Relaxed surfaces of Nb5N6 (P63/mcm)

Miller indices refer to the conventional cell with roughly a = 5.2 Å, c = 10.4 Å. A slab's termination, or an adsorbate's site, needn't be the most stable one. Unless it was free, the lattice is the bulk crystal's, which may come from another functional.

A (10-12) slab with CO added as an adsorbate (CN72Nb60O), relaxed in RPBE with the first 68 atoms held:
134
Lattice="10.5058 0 0 0 13.8613 0 0 0 24.4208" pbc="T T F"
N 1.017 2.011 6.193
N 6.27 2.011 6.193
N 1.609 8.942 6.193
N 6.862 8.942 6.193
Nb 1.697 0.098 6.617
Nb 6.95 0.098 6.617
N 1.865 5.01 6.633
N 7.118 5.01 6.633
Nb 0.929 7.029 6.617
Nb 6.182 7.029 6.617
N 0.762 11.941 6.633
N 6.015 11.941 6.633
Nb 2.448 3.085 7.041
Nb 7.701 3.085 7.041
Nb 0.178 10.016 7.041
Nb 5.431 10.016 7.041
N 3.46 0.951 7.089
N 8.713 0.951 7.089
N 4.419 7.882 7.089
N 9.672 7.882 7.089
Nb 3.528 5.946 7.656
Nb 8.781 5.946 7.656
Nb 4.351 12.877 7.656
Nb 9.604 12.877 7.656
N 4.361 3.896 7.783
N 9.613 3.896 7.783
N 3.519 10.827 7.783
N 8.772 10.827 7.783
Nb 5.093 1.849 7.932
Nb 10.346 1.849 7.932
Nb 2.786 8.779 7.932
Nb 8.039 8.779 7.932
N 0.908 0.037 8.46
N 6.161 0.037 8.46
N 1.718 6.968 8.46
N 6.971 6.968 8.46
Nb 0.83 4.963 8.661
Nb 6.083 4.963 8.661
Nb 1.796 11.894 8.661
Nb 7.049 11.894 8.661
N 1.693 2.968 8.863
N 6.946 2.968 8.863
N 0.934 9.899 8.863
N 6.187 9.899 8.863
N 4.353 5.88 9.606
N 9.606 5.88 9.606
N 3.526 12.81 9.606
N 8.779 12.81 9.606
Nb 3.492 3.889 9.845
Nb 8.745 3.889 9.845
Nb 4.388 10.82 9.845
Nb 9.64 10.82 9.845
N 4.418 1.935 10.066
N 9.671 1.935 10.066
N 3.461 8.866 10.066
N 8.714 8.866 10.066
Nb 5.246 0.001 10.316
Nb 10.499 0.001 10.316
Nb 2.633 6.932 10.316
Nb 7.886 6.932 10.316
N 1.719 4.95 10.657
N 6.972 4.95 10.657
N 0.908 11.88 10.657
N 6.161 11.88 10.657
Nb 0.912 2.931 10.96
Nb 6.165 2.931 10.96
Nb 1.714 9.862 10.96
Nb 6.967 9.862 10.96
N 1.725 0.912 11.259
N 6.975 0.907 11.262
N 0.906 7.846 11.263
N 6.16 7.845 11.264
Nb 5.246 5.87 11.607
Nb 10.498 5.871 11.607
Nb 2.634 12.802 11.598
Nb 7.891 12.805 11.574
N 4.419 3.923 11.854
N 9.673 3.927 11.852
N 3.459 10.86 11.851
N 8.703 10.865 11.859
Nb 3.495 1.968 12.077
Nb 8.746 1.968 12.077
Nb 4.387 8.907 12.074
Nb 9.636 8.911 12.078
N 3.522 6.918 12.314
N 8.775 6.918 12.314
N 4.356 13.838 12.327
N 9.606 13.836 12.324
N 1.693 2.892 13.057
N 6.945 2.888 13.054
N 0.927 9.831 13.051
N 6.186 9.827 13.059
Nb 0.835 0.893 13.261
Nb 6.096 0.878 13.273
Nb 1.79 7.836 13.26
Nb 7.047 7.833 13.26
N 0.913 5.831 13.462
N 6.161 5.826 13.463
N 7.039 12.75 13.463
N 1.742 12.751 13.47
Nb 5.086 4.018 13.985
Nb 10.352 4.018 13.985
Nb 2.815 10.922 13.985
Nb 8.031 10.956 14.011
N 4.363 1.966 14.14
N 9.619 1.975 14.132
N 3.523 8.9 14.141
N 8.765 8.903 14.142
Nb 4.348 6.854 14.263
Nb 9.605 6.854 14.262
Nb 3.551 13.786 14.293
Nb 8.801 13.799 14.289
N 3.462 4.919 14.831
N 8.716 4.921 14.834
N 4.421 11.809 14.774
N 9.674 11.855 14.844
Nb 2.448 2.77 14.879
Nb 7.714 2.802 14.866
Nb 0.178 9.736 14.875
Nb 5.447 9.715 14.892
N 1.852 0.853 15.292
N 7.138 0.865 15.271
Nb 1.699 5.774 15.304
Nb 6.949 5.77 15.305
N 0.755 7.798 15.281
N 6.016 7.786 15.293
Nb 0.935 12.713 15.314
Nb 6.111 12.778 15.429
N 1.021 3.859 15.719
N 6.263 3.855 15.712
N 1.619 10.802 15.721
N 6.873 10.799 15.696
C 5.133 13.374 17.276
O 4.639 13.764 18.258

A (10-12) slab with CO added as an adsorbate (CN72Nb60O), relaxed in RPBE with the first 68 atoms held:
134
Lattice="10.5058 0 0 0 13.8613 0 0 0 24.4208" pbc="T T F"
N 1.017 2.011 6.193
N 6.27 2.011 6.193
N 1.609 8.942 6.193
N 6.862 8.942 6.193
Nb 1.697 0.098 6.617
Nb 6.95 0.098 6.617
N 1.865 5.01 6.633
N 7.118 5.01 6.633
Nb 0.929 7.029 6.617
Nb 6.182 7.029 6.617
N 0.762 11.941 6.633
N 6.015 11.941 6.633
Nb 2.448 3.085 7.041
Nb 7.701 3.085 7.041
Nb 0.178 10.016 7.041
Nb 5.431 10.016 7.041
N 3.46 0.951 7.089
N 8.713 0.951 7.089
N 4.419 7.882 7.089
N 9.672 7.882 7.089
Nb 3.528 5.946 7.656
Nb 8.781 5.946 7.656
Nb 4.351 12.877 7.656
Nb 9.604 12.877 7.656
N 4.361 3.896 7.783
N 9.613 3.896 7.783
N 3.519 10.827 7.783
N 8.772 10.827 7.783
Nb 5.093 1.849 7.932
Nb 10.346 1.849 7.932
Nb 2.786 8.779 7.932
Nb 8.039 8.779 7.932
N 0.908 0.037 8.46
N 6.161 0.037 8.46
N 1.718 6.968 8.46
N 6.971 6.968 8.46
Nb 0.83 4.963 8.661
Nb 6.083 4.963 8.661
Nb 1.796 11.894 8.661
Nb 7.049 11.894 8.661
N 1.693 2.968 8.863
N 6.946 2.968 8.863
N 0.934 9.899 8.863
N 6.187 9.899 8.863
N 4.353 5.88 9.606
N 9.606 5.88 9.606
N 3.526 12.81 9.606
N 8.779 12.81 9.606
Nb 3.492 3.889 9.845
Nb 8.745 3.889 9.845
Nb 4.388 10.82 9.845
Nb 9.64 10.82 9.845
N 4.418 1.935 10.066
N 9.671 1.935 10.066
N 3.461 8.866 10.066
N 8.714 8.866 10.066
Nb 5.246 0.001 10.316
Nb 10.499 0.001 10.316
Nb 2.633 6.932 10.316
Nb 7.886 6.932 10.316
N 1.719 4.95 10.657
N 6.972 4.95 10.657
N 0.908 11.88 10.657
N 6.161 11.88 10.657
Nb 0.912 2.931 10.96
Nb 6.165 2.931 10.96
Nb 1.714 9.862 10.96
Nb 6.967 9.862 10.96
N 1.719 0.918 11.262
N 6.972 0.909 11.257
N 0.896 7.847 11.262
N 6.159 7.84 11.263
Nb 5.246 5.879 11.584
Nb 10.49 5.895 11.597
Nb 2.632 12.802 11.602
Nb 7.888 12.794 11.605
N 9.675 3.925 11.844
N 4.426 3.932 11.861
N 3.462 10.86 11.85
N 8.712 10.853 11.856
Nb 3.493 1.98 12.079
Nb 8.742 1.976 12.067
Nb 4.387 8.899 12.074
Nb 9.642 8.894 12.085
N 3.525 6.903 12.325
N 8.776 6.901 12.333
N 4.351 13.846 12.313
N 9.608 13.849 12.313
N 1.696 2.906 13.05
N 6.931 2.883 13.048
N 0.944 9.833 13.05
N 6.189 9.818 13.051
Nb 0.837 0.91 13.258
Nb 6.079 0.891 13.25
Nb 1.801 7.834 13.259
Nb 7.05 7.813 13.261
N 0.846 5.839 13.508
N 6.115 5.817 13.474
N 1.715 12.766 13.461
N 6.972 12.754 13.459
Nb 5.074 4.005 13.987
Nb 10.289 3.958 13.966
Nb 2.784 10.954 13.976
Nb 8.055 10.96 14.001
N 4.369 1.969 14.141
N 9.589 1.972 14.148
N 3.523 8.907 14.127
N 8.793 8.924 14.126
Nb 4.334 6.851 14.285
Nb 3.526 13.791 14.264
Nb 8.783 13.786 14.261
Nb 9.589 6.903 14.414
N 8.659 4.813 14.662
N 3.439 4.919 14.846
N 4.422 11.847 14.825
N 9.67 11.861 14.838
Nb 2.435 2.823 14.881
Nb 7.663 2.753 14.879
Nb 0.21 9.703 14.883
Nb 5.424 9.723 14.861
N 7.095 0.843 15.299
N 1.872 0.876 15.285
Nb 1.673 5.81 15.331
N 6 7.779 15.267
N 0.913 7.857 15.276
Nb 0.931 12.721 15.305
Nb 6.183 12.692 15.302
Nb 6.977 5.806 15.372
N 0.971 3.863 15.692
N 6.272 3.898 15.709
N 1.614 10.824 15.729
N 6.87 10.772 15.716
C 8.916 6.669 16.4
O 8.238 6.314 17.346
